Relaxed surfaces of BaMg12 (I4/mmm)

Miller indices refer to the conventional cell with roughly a = 10.6 Å, c = 5.9 Å. A slab's termination, or an adsorbate's site, needn't be the most stable one. Unless it was free, the lattice is the bulk crystal's, which may come from another functional.

A (112) slab (8 Ba and 96 Mg atoms), relaxed in r2SCAN+rVV10:
104
Lattice="8.025 0 0 0 29.8302 0 0 0 26.8181" pbc="T T F"
Ba 2.181 0.064 7.911
Mg 6.048 0.055 7.972
Mg 6.589 7.385 8.182
Mg 3.942 5.702 8.621
Mg 3.936 9.078 8.587
Mg 3.915 20.702 8.601
Mg 3.924 24.17 8.62
Mg 4.574 27.251 9.145
Mg 4.584 2.68 9.244
Mg 1.658 3.822 9.235
Mg 1.628 10.928 9.214
Mg 4.527 17.665 9.219
Mg 1.626 18.788 9.176
Mg 1.674 26.117 9.198
Mg 4.541 12.066 9.274
Mg 6.66 10.079 9.848
Mg 6.645 4.754 9.932
Mg 7.544 16.54 9.949
Mg 6.622 19.619 9.865
Mg 7.594 1.678 10.049
Mg 7.54 13.202 9.974
Mg 6.584 25.21 9.96
Mg 7.597 28.234 10.027
Mg 5.094 14.878 10.456
Ba 1.125 22.421 10.518
Mg 5.305 22.408 10.527
Ba 1.191 7.411 10.699
Mg 5.106 0.027 10.797
Mg 5.109 7.429 10.789
Mg 2.517 13.293 11.122
Mg 2.525 16.481 11.109
Mg 2.584 1.642 11.331
Mg 2.595 28.233 11.302
Mg 3.543 19.708 11.681
Mg 3.567 25.076 11.7
Mg 3.576 4.776 11.779
Mg 3.548 10.095 11.762
Mg 0.554 11.193 12.011
Mg 0.556 18.591 11.976
Mg 0.579 26.136 12.028
Mg 0.574 3.73 12.073
Mg 5.525 12.25 12.442
Mg 5.515 17.556 12.41
Mg 5.549 2.656 12.545
Mg 5.529 27.195 12.529
Mg 6.509 20.73 12.756
Mg 6.526 24.007 12.812
Mg 6.529 5.824 12.912
Mg 6.51 9.1 12.862
Mg 4.025 14.912 13.263
Mg 4.004 22.376 13.251
Ba 8.018 14.911 13.378
Ba 0.007 29.826 13.44
Mg 4.021 7.461 13.567
Mg 4 29.827 13.555
Mg 1.496 20.739 13.906
Mg 1.499 9.092 14.007
Mg 1.515 24.015 13.956
Mg 1.516 5.815 14.062
Mg 2.496 12.28 14.289
Mg 2.476 17.571 14.273
Mg 2.51 2.641 14.408
Mg 2.5 27.165 14.376
Mg 7.451 18.645 14.745
Mg 7.469 3.676 14.842
Mg 7.446 11.221 14.79
Mg 7.471 26.108 14.807
Mg 4.449 19.692 15.04
Mg 4.482 4.793 15.137
Mg 4.458 10.161 15.119
Mg 4.477 25.01 15.056
Mg 5.43 13.318 15.516
Mg 5.441 16.557 15.487
Mg 5.5 1.565 15.709
Mg 5.508 28.208 15.696
Mg 2.919 14.942 16.021
Mg 2.916 22.344 16.029
Ba 6.834 22.327 16.119
Mg 2.72 7.493 16.291
Ba 6.9 7.505 16.301
Mg 2.931 29.793 16.362
Mg 0.428 13.318 16.791
Mg 0.432 16.594 16.769
Mg 0.486 28.117 16.844
Mg 0.481 1.625 16.869
Mg 1.442 10.295 16.858
Mg 1.38 19.669 16.886
Mg 1.403 4.704 16.953
Mg 1.365 24.994 16.97
Mg 3.484 26.981 17.544
Mg 3.498 2.75 17.599
Mg 6.399 3.873 17.642
Mg 6.351 11.202 17.62
Mg 3.441 17.595 17.574
Mg 6.367 18.737 17.583
Mg 6.397 25.843 17.604
Mg 3.451 12.336 17.673
Mg 4.11 5.787 18.217
Mg 4.101 9.255 18.198
Mg 4.083 20.617 18.197
Mg 4.089 23.993 18.231
Mg 1.436 22.3 18.636
Mg 1.977 14.97 18.846
Ba 5.844 14.979 18.907
